Relaxed crystal structures

LaSiBr (P-3m1), relaxed in optB86b-vdW:
{"group": "P-3m1", "cell": {"a": 4.143, "c": 11.053}, "sites": [["La", "2c", 0, 0, 0.1878], ["Si", "2d", "1/3", "2/3", 0.0065], ["Br", "2d", "1/3", "2/3", 0.638]]}

LaSiI (P-3m1), relaxed in optB86b-vdW:
{"group": "P-3m1", "cell": {"a": 4.201, "c": 11.847}, "sites": [["La", "2c", 0, 0, 0.1737], ["Si", "2d", "1/3", "2/3", 0.0053], ["I", "2d", "1/3", "2/3", 0.6425]]}

ThSiI (P-3m1), relaxed in optB86b-vdW:
{"group": "P-3m1", "cell": {"a": 4.176, "c": 11.653}, "sites": [["Th", "2c", 0, 0, 0.16], ["Si", "2d", "1/3", "2/3", -0.001], ["I", "2d", "1/3", "2/3", 0.6464]]}

ZrSiBr (P4/nmm), relaxed in optB86b-vdW:
{"group": "P4/nmm", "origin": 2, "cell": {"a": 3.523, "c": 10.059}, "sites": [["Zr", "2c", 0.25, 0.25, 0.2071], ["Si", "2a", 0.75, 0.25, 0], ["Br", "2c", 0.25, 0.25, 0.6437]]}

ZrSiTe (P4/nmm), relaxed in optB86b-vdW:
{"group": "P4/nmm", "origin": 2, "cell": {"a": 3.715, "c": 9.372}, "sites": [["Zr", "2c", 0.25, 0.25, 0.2262], ["Si", "2a", 0.75, 0.25, 0], ["Te", "2c", 0.25, 0.25, 0.637]]}

SrSiI (P-3m1), relaxed in optB86b-vdW:
{"group": "P-3m1", "cell": {"a": 4.216, "c": 12.356}, "sites": [["Sr", "2c", 0, 0, 0.1954], ["Si", "2d", "1/3", "2/3", 0.0283], ["I", "2d", "1/3", "2/3", 0.6375]]}

RuSiI (P4/nmm), relaxed in optB86b-vdW:
{"group": "P4/nmm", "origin": 2, "cell": {"a": 3.937, "c": 10.492}, "sites": [["Ru", "2a", 0.75, 0.25, 0], ["Si", "2c", 0.25, 0.25, 0.1268], ["I", "2c", 0.25, 0.25, 0.3604]]}

RhSiI (P4/nmm), relaxed in optB86b-vdW:
{"group": "P4/nmm", "origin": 2, "cell": {"a": 4.051, "c": 10.125}, "sites": [["Rh", "2a", 0.75, 0.25, 0], ["Si", "2c", 0.25, 0.25, 0.1148], ["I", "2c", 0.25, 0.25, 0.3572]]}

AcSiI (P-3m1), relaxed in optB86b-vdW:
{"group": "P-3m1", "cell": {"a": 4.323, "c": 12.136}, "sites": [["Ac", "2c", 0, 0, 0.1758], ["Si", "2d", "1/3", "2/3", 0.0045], ["I", "2d", "1/3", "2/3", 0.638]]}

ThSiCl (P-3m1), relaxed in optB86b-vdW:
{"group": "P-3m1", "cell": {"a": 4.088, "c": 10.25}, "sites": [["Th", "2c", 0, 0, 0.1847], ["Si", "2d", "1/3", "2/3", -0.0008], ["Cl", "2d", "1/3", "2/3", 0.6359]]}

LaRuSi (P4/nmm), relaxed in optB86b-vdW:
{"group": "P4/nmm", "origin": 2, "cell": {"a": 4.24, "c": 7.024}, "sites": [["Ru", "2a", 0.75, 0.25, 0], ["Si", "2c", 0.25, 0.25, 0.1701], ["La", "2c", 0.25, 0.25, 0.6797]]}

BaRhSi (P4/nmm), relaxed in PBE:
{"group": "P4/nmm", "origin": 2, "cell": {"a": 4.128, "c": 9.98}, "sites": [["Rh", "2a", 0.75, 0.25, 0], ["Si", "2c", 0.25, 0.25, 0.1209], ["Ba", "2c", 0.25, 0.25, 0.7078]]}

BaRhSi (P4/nmm), relaxed in optB86b-vdW:
{"group": "P4/nmm", "origin": 2, "cell": {"a": 4.104, "c": 9.643}, "sites": [["Rh", "2a", 0.75, 0.25, 0], ["Si", "2c", 0.25, 0.25, 0.1261], ["Ba", "2c", 0.25, 0.25, 0.7008]]}

BaRhSi (Pnma), relaxed in optB86b-vdW:
{"group": "Pnma", "cell": {"a": 7.647, "b": 4.208, "c": 9.555}, "sites": [["Ba", "4c", 0.005, 0.25, 0.6995], ["Rh", "4c", 0.1216, 0.25, 0.0368], ["Si", "4c", 0.3105, 0.25, 0.4495]]}

BaRuSi (P4/nmm), relaxed in PBE:
{"group": "P4/nmm", "origin": 2, "cell": {"a": 4.311, "c": 9.456}, "sites": [["Ru", "2a", 0.75, 0.25, 0], ["Si", "2c", 0.25, 0.25, 0.1089], ["Ba", "2c", 0.25, 0.25, 0.7225]]}

SrRhSi (P4/nmm), relaxed in PBE:
{"group": "P4/nmm", "origin": 2, "cell": {"a": 4.1, "c": 8.797}, "sites": [["Rh", "2a", 0.75, 0.25, 0], ["Si", "2c", 0.25, 0.25, 0.1404], ["Sr", "2c", 0.25, 0.25, 0.692]]}

BaTcSi (P4/nmm), relaxed in PBE:
{"group": "P4/nmm", "origin": 2, "cell": {"a": 4.314, "c": 9.664}, "sites": [["Tc", "2a", 0.75, 0.25, 0], ["Si", "2c", 0.25, 0.25, 0.1141], ["Ba", "2c", 0.25, 0.25, 0.718]]}

SrTcSi (P4/nmm), relaxed in PBE:
{"group": "P4/nmm", "origin": 2, "cell": {"a": 4.205, "c": 8.559}, "sites": [["Tc", "2a", 0.75, 0.25, 0], ["Si", "2c", 0.25, 0.25, 0.1442], ["Sr", "2c", 0.25, 0.25, 0.6943]]}

BaTcSi (P4/nmm), relaxed in optB86b-vdW:
{"group": "P4/nmm", "origin": 2, "cell": {"a": 4.405, "c": 7.512}, "sites": [["Tc", "2a", 0.75, 0.25, 0], ["Si", "2c", 0.25, 0.25, 0.1426], ["Ba", "2c", 0.25, 0.25, 0.6747]]}

BaRhSi (P213), relaxed in optB86b-vdW:
{"group": "P2_13", "cell": {"a": 6.611}, "sites": [["Ba", "4a", 0.145, 0.145, 0.145], ["Rh", "4a", 0.4073, 0.4073, 0.4073], ["Si", "4a", 0.8497, 0.8497, 0.8497]]}
